Relaxed structures from a DFT study of HF adsorbed on amorphous Si2N2O with 1.7 NH2, 3.4 OH and 3.4 NH per nm²

They can include metastable forms and reference structures, such as a clean host or a free molecule. Learned potentials proposed many of the starting structures, and made any amorphous part.

A slab (FH25N38O18Si35), relaxed in r2SCAN+rVV10 with the first 43 atoms held:
117
Lattice="10.922 0 0 0.0679 10.7905 0 0 0 29" pbc="T T F"
H 0.708 9.594 5
H 10.115 7.177 5.79
N 0.896 10.101 5.853
H 7.609 5.787 5.981
H 4.85 7.588 6.139
H 3.106 3.447 6.18
H 0.412 4.178 6.151
H 6.426 8.573 6.28
H 3.903 5.499 6.486
H 7.761 3.693 6.649
O 9.733 1.228 6.785
H 4.053 0.94 6.923
N 7.094 8.241 6.956
Si 10.594 10.637 6.956
N 2.712 3.195 7.079
Si 4.576 6.609 7.206
Si 7.427 6.565 7.23
Si 10.137 7.73 7.165
N 9.49 9.339 7.226
N 7.232 0.273 7.261
Si 1.631 9.395 7.302
H 3.095 9.39 7.338
N 7.762 3.068 7.436
Si 1.142 3.917 7.402
H 6.286 0.528 7.525
Si 8.35 1.5 7.583
N 0.922 7.84 7.628
Si 3.59 1.934 7.909
Si 7.85 9.495 7.861
N 6.018 6.035 8.082
N 8.939 6.819 8.06
N 0.775 10.541 8.269
N 3.588 7.161 8.469
O 0.424 2.97 8.571
N 1.164 5.246 8.554
Si 1.85 6.815 8.665
O 4.874 2.335 8.835
O 2.588 1.441 9.069
Si 8.107 3.356 9.133
N 8.503 1.684 9.304
N 9.365 4.446 9.44
Si 9.002 6.091 9.548
Si 0.161 4.258 9.594
Si 1.455 0.441 9.611
N 7.655 9.661 9.611
Si 6.163 5.467 9.729
N 6.688 3.829 9.953
Si 3.832 7.171 10.187
Si 7.774 0.537 10.259
Si 5.569 2.569 10.285
O 10.335 6.607 10.293
N 2.102 7.254 10.346
O 2.446 10.034 10.273
N 7.523 6.308 10.391
O 4.794 5.885 10.495
N 0.424 1.039 10.887
N 6.274 1.117 10.973
O 4.394 8.363 11.142
Si 1.803 8.778 11.068
N 0.133 9.105 11.076
O 4.592 3.366 11.287
N 0.408 4.02 11.325
Si 7.964 9.207 11.315
N 8.799 10.725 11.541
Si 10.424 7.636 11.557
Si 10.469 10.61 11.693
Si 0.812 2.417 11.873
Si 8.002 6.409 12.037
N 8.823 7.912 11.974
N 2.44 2.232 12.304
Si 5.919 0.171 12.434
N 6.631 9.335 12.403
Si 3.658 3.381 12.575
Si 10.735 5.072 12.724
N 0.363 6.74 12.709
N 2.311 8.671 12.717
Si 3.983 8.971 12.655
N 4.309 10.682 12.724
N 8.975 5.156 12.773
O 3.172 4.826 13.092
O 10.897 2.143 13.274
N 6.857 6.458 13.288
O 10.73 10.466 13.315
Si 3.235 1.119 13.373
O 6.585 0.98 13.72
Si 6.447 8.105 13.695
N 4.361 2.423 13.848
O 6.822 3.695 13.839
Si 1.376 7.67 13.783
Si 7.689 5.081 14.006
N 4.78 8.228 13.959
N 0.62 4.561 14.147
Si 0.332 0.875 14.25
Si 6.001 2.381 14.3
H 4.253 7.485 14.415
N 2.033 0.653 14.48
Si 2.249 5.012 14.461
H 0.307 3.718 14.599
H 10.799 9.097 14.554
N 2.362 6.677 14.784
O 0.527 8.481 14.915
O 7.408 8.474 14.971
H 7.614 9.405 15.088
H 2.303 10.715 15.155
H 3.284 3.333 15.423
N 8.032 5.295 15.64
O 10.58 0.917 15.695
O 2.84 4.146 15.705
H 2.202 6.909 15.758
H 9.805 1.465 15.928
H 8.375 6.202 15.924
N 6.242 2.303 16.044
H 8.47 4.543 16.158
H 7.629 2.368 16.29
F 8.658 2.513 16.436
H 5.849 1.481 16.489
H 5.875 3.12 16.526

A slab (FH25N38O18Si35), relaxed in r2SCAN+rVV10 with the first 43 atoms held:
117
Lattice="10.922 0 0 0.0679 10.7905 0 0 0 29" pbc="T T F"
H 0.708 9.594 5
H 10.115 7.177 5.79
N 0.896 10.101 5.853
H 7.609 5.787 5.981
H 4.85 7.588 6.139
H 3.106 3.447 6.18
H 0.412 4.178 6.151
H 6.426 8.573 6.28
H 3.903 5.499 6.486
H 7.761 3.693 6.649
O 9.733 1.228 6.785
H 4.053 0.94 6.923
N 7.094 8.241 6.956
Si 10.594 10.637 6.956
N 2.712 3.195 7.079
Si 4.576 6.609 7.206
Si 7.427 6.565 7.23
Si 10.137 7.73 7.165
N 9.49 9.339 7.226
N 7.232 0.273 7.261
Si 1.631 9.395 7.302
H 3.095 9.39 7.338
N 7.762 3.068 7.436
Si 1.142 3.917 7.402
H 6.286 0.528 7.525
Si 8.35 1.5 7.583
N 0.922 7.84 7.628
Si 3.59 1.934 7.909
Si 7.85 9.495 7.861
N 6.018 6.035 8.082
N 8.939 6.819 8.06
N 0.775 10.541 8.269
N 3.588 7.161 8.469
O 0.424 2.97 8.571
N 1.164 5.246 8.554
Si 1.85 6.815 8.665
O 4.874 2.335 8.835
O 2.588 1.441 9.069
Si 8.107 3.356 9.133
N 8.503 1.684 9.304
N 9.365 4.446 9.44
Si 9.002 6.091 9.548
Si 0.161 4.258 9.594
Si 1.456 0.442 9.61
N 7.652 9.655 9.614
Si 6.16 5.465 9.727
N 6.686 3.829 9.954
Si 3.833 7.181 10.19
Si 7.764 0.536 10.253
Si 5.566 2.565 10.29
O 10.334 6.607 10.294
N 2.102 7.258 10.347
O 2.446 10.035 10.272
N 7.522 6.31 10.381
O 4.796 5.895 10.498
N 0.43 1.041 10.888
N 6.261 1.103 10.956
Si 1.799 8.781 11.068
N 0.128 9.107 11.073
O 4.388 8.376 11.152
O 4.601 3.363 11.303
N 0.413 4.016 11.326
Si 7.961 9.214 11.326
N 8.797 10.731 11.536
Si 10.42 7.64 11.555
Si 10.465 10.616 11.685
Si 0.829 2.414 11.877
Si 7.995 6.411 12.02
N 8.819 7.912 11.978
N 2.451 2.233 12.325
N 6.64 9.347 12.438
Si 5.923 0.2 12.456
Si 3.676 3.381 12.603
Si 10.741 5.07 12.709
N 0.36 6.738 12.702
N 2.3 8.684 12.721
Si 3.972 8.994 12.664
N 8.973 5.158 12.762
N 4.31 10.699 12.761
O 3.164 4.828 13.099
O 10.902 2.143 13.273
N 6.837 6.444 13.254
O 10.726 10.466 13.309
Si 3.241 1.142 13.428
O 6.616 1.056 13.666
Si 6.421 8.084 13.672
Si 1.366 7.674 13.778
N 4.355 2.443 13.895
O 6.734 3.758 13.941
Si 7.692 5.065 13.977
N 4.766 8.226 13.958
N 0.596 4.576 14.159
Si 0.319 0.872 14.252
Si 5.995 2.364 14.416
H 4.231 7.483 14.407
N 2.012 0.692 14.524
H 0.327 3.682 14.541
Si 2.239 5.015 14.465
H 10.797 9.116 14.501
N 2.345 6.683 14.784
O 0.476 8.467 14.895
O 7.36 8.42 15.009
H 2.224 0.033 15.263
H 3.32 3.369 15.432
H 7.75 7.623 15.409
N 8.264 5.414 15.549
H 9.264 5.56 15.63
H 7.841 9.706 15.625
O 10.507 0.934 15.675
O 2.816 4.15 15.712
H 9.62 0.547 15.776
H 2.201 6.921 15.76
N 6.202 2.115 16.072
F 8.161 10.507 16.085
H 7.942 4.837 16.314
H 6.703 1.304 16.401
H 5.732 2.625 16.799

A slab (FH25N38O18Si35), relaxed in r2SCAN+rVV10 with the first 43 atoms held:
117
Lattice="10.922 0 0 0.0679 10.7905 0 0 0 29" pbc="T T F"
H 0.708 9.594 5
H 10.115 7.177 5.79
N 0.896 10.101 5.853
H 7.609 5.787 5.981
H 4.85 7.588 6.139
H 3.106 3.447 6.18
H 0.412 4.178 6.151
H 6.426 8.573 6.28
H 3.903 5.499 6.486
H 7.761 3.693 6.649
O 9.733 1.228 6.785
H 4.053 0.94 6.923
N 7.094 8.241 6.956
Si 10.594 10.637 6.956
N 2.712 3.195 7.079
Si 4.576 6.609 7.206
Si 7.427 6.565 7.23
Si 10.137 7.73 7.165
N 9.49 9.339 7.226
N 7.232 0.273 7.261
Si 1.631 9.395 7.302
H 3.095 9.39 7.338
N 7.762 3.068 7.436
Si 1.142 3.917 7.402
H 6.286 0.528 7.525
Si 8.35 1.5 7.583
N 0.922 7.84 7.628
Si 3.59 1.934 7.909
Si 7.85 9.495 7.861
N 6.018 6.035 8.082
N 8.939 6.819 8.06
N 0.775 10.541 8.269
N 3.588 7.161 8.469
O 0.424 2.97 8.571
N 1.164 5.246 8.554
Si 1.85 6.815 8.665
O 4.874 2.335 8.835
O 2.588 1.441 9.069
Si 8.107 3.356 9.133
N 8.503 1.684 9.304
N 9.365 4.446 9.44
Si 9.002 6.091 9.548
Si 0.161 4.258 9.594
Si 1.454 0.442 9.61
N 7.655 9.666 9.62
Si 6.162 5.469 9.728
N 6.688 3.83 9.954
Si 3.832 7.177 10.188
Si 7.773 0.542 10.266
Si 5.564 2.575 10.287
O 10.333 6.613 10.292
N 2.101 7.259 10.346
O 2.443 10.036 10.275
N 7.523 6.313 10.379
O 4.796 5.893 10.495
N 0.422 1.041 10.884
N 6.271 1.123 10.99
O 4.394 8.369 11.146
Si 1.797 8.78 11.07
N 0.126 9.11 11.083
O 4.574 3.383 11.263
N 0.413 4.023 11.321
Si 7.96 9.212 11.332
Si 10.418 7.639 11.56
N 8.794 10.735 11.556
Si 10.467 10.617 11.697
Si 0.819 2.421 11.864
Si 7.997 6.409 12.022
N 8.817 7.912 11.979
N 2.445 2.231 12.299
Si 5.904 0.165 12.438
N 6.64 9.338 12.444
Si 3.664 3.384 12.569
Si 10.735 5.075 12.72
N 0.36 6.742 12.707
N 2.303 8.675 12.719
Si 3.975 8.966 12.661
N 4.302 10.678 12.736
N 8.976 5.159 12.757
O 3.174 4.824 13.097
N 6.823 6.425 13.24
O 10.905 2.148 13.264
O 10.729 10.479 13.322
Si 3.243 1.132 13.379
O 6.575 0.983 13.749
O 6.81 3.682 13.743
Si 6.433 8.06 13.712
N 4.378 2.418 13.82
Si 1.367 7.671 13.784
Si 7.664 5.058 13.958
N 4.766 8.213 13.958
N 0.615 4.563 14.146
Si 0.35 0.887 14.244
Si 5.997 2.424 14.359
H 4.228 7.481 14.421
N 2.04 0.686 14.498
Si 2.247 5.01 14.462
H 10.788 9.1 14.535
H 7.549 0.403 14.635
H 0.321 3.699 14.572
N 2.351 6.678 14.782
O 0.508 8.483 14.909
O 7.37 8.28 15.019
H 2.313 10.769 15.194
H 7.65 9.173 15.27
F 8.187 10.788 15.342
H 3.353 3.383 15.481
N 7.985 5.249 15.606
H 9.646 0.743 15.73
O 10.58 0.999 15.69
O 2.821 4.155 15.716
H 2.203 6.908 15.759
H 8.272 6.175 15.899
N 6.294 2.401 16.021
H 8.487 4.532 16.108
H 6.353 3.276 16.52
H 6.02 1.641 16.622
